Relaxed crystal structures

LiAcN (P4/nmm), relaxed in r2SCAN+rVV10:
{"group": "P4/nmm", "origin": 2, "cell": {"a": 3.883, "c": 8.358}, "sites": [["Li", "2c", 0.25, 0.25, 0.1129], ["Ac", "2c", 0.25, 0.25, 0.6593], ["N", "2c", 0.25, 0.25, 0.3599]]}

LiLaSb (P63/mmc), relaxed in r2SCAN+rVV10:
{"group": "P6_3/mmc", "cell": {"a": 4.613, "c": 8.412}, "sites": [["Li", "2c", "1/3", "2/3", 0.25], ["La", "2a", 0, 0, 0], ["Sb", "2d", "1/3", "2/3", 0.75]]}

LiLaSb (P4/nmm), relaxed in r2SCAN+rVV10:
{"group": "P4/nmm", "origin": 2, "cell": {"a": 4.506, "c": 7.677}, "sites": [["Li", "2a", 0.75, 0.25, 0], ["La", "2c", 0.25, 0.25, 0.3432], ["Sb", "2c", 0.25, 0.25, 0.7776]]}

LiLaSb (P4/nmm), relaxed in optB88-vdW:
{"group": "P4/nmm", "origin": 2, "cell": {"a": 4.542, "c": 7.542}, "sites": [["Li", "2a", 0.75, 0.25, 0], ["La", "2c", 0.25, 0.25, 0.3377], ["Sb", "2c", 0.25, 0.25, 0.7754]]}

LiLaAs (P-6m2), relaxed in r2SCAN+rVV10:
{"group": "P-6m2", "cell": {"a": 4.277, "c": 4.224}, "sites": [["Li", "1a", 0, 0, 0], ["La", "1d", "1/3", "2/3", 0.5], ["As", "1e", "2/3", "1/3", 0]]}

LiAcBi (P-6m2), relaxed in r2SCAN+rVV10:
{"group": "P-6m2", "cell": {"a": 4.704, "c": 4.644}, "sites": [["Li", "1a", 0, 0, 0], ["Ac", "1d", "1/3", "2/3", 0.5], ["Bi", "1e", "2/3", "1/3", 0]]}

LiAcBi (P4/nmm), relaxed in r2SCAN+rVV10:
{"group": "P4/nmm", "origin": 2, "cell": {"a": 4.679, "c": 8.117}, "sites": [["Li", "2a", 0.75, 0.25, 0], ["Ac", "2c", 0.25, 0.25, 0.347], ["Bi", "2c", 0.25, 0.25, 0.7897]]}

LiPrP (P4/nmm), relaxed in r2SCAN+rVV10:
{"group": "P4/nmm", "origin": 2, "cell": {"a": 4.152, "c": 6.924}, "sites": [["Li", "2a", 0.75, 0.25, 0], ["Pr", "2c", 0.25, 0.25, 0.3371], ["P", "2c", 0.25, 0.25, 0.775]]}

LiPrP (P63/mmc), relaxed in r2SCAN+rVV10:
{"group": "P6_3/mmc", "cell": {"a": 4.16, "c": 7.984}, "sites": [["Li", "2c", "1/3", "2/3", 0.25], ["Pr", "2a", 0, 0, 0], ["P", "2d", "1/3", "2/3", 0.75]]}

LiLaSb (P-6m2), relaxed in r2SCAN+rVV10:
{"group": "P-6m2", "cell": {"a": 4.547, "c": 4.368}, "sites": [["Li", "1a", 0, 0, 0], ["La", "1d", "1/3", "2/3", 0.5], ["Sb", "1e", "2/3", "1/3", 0]]}
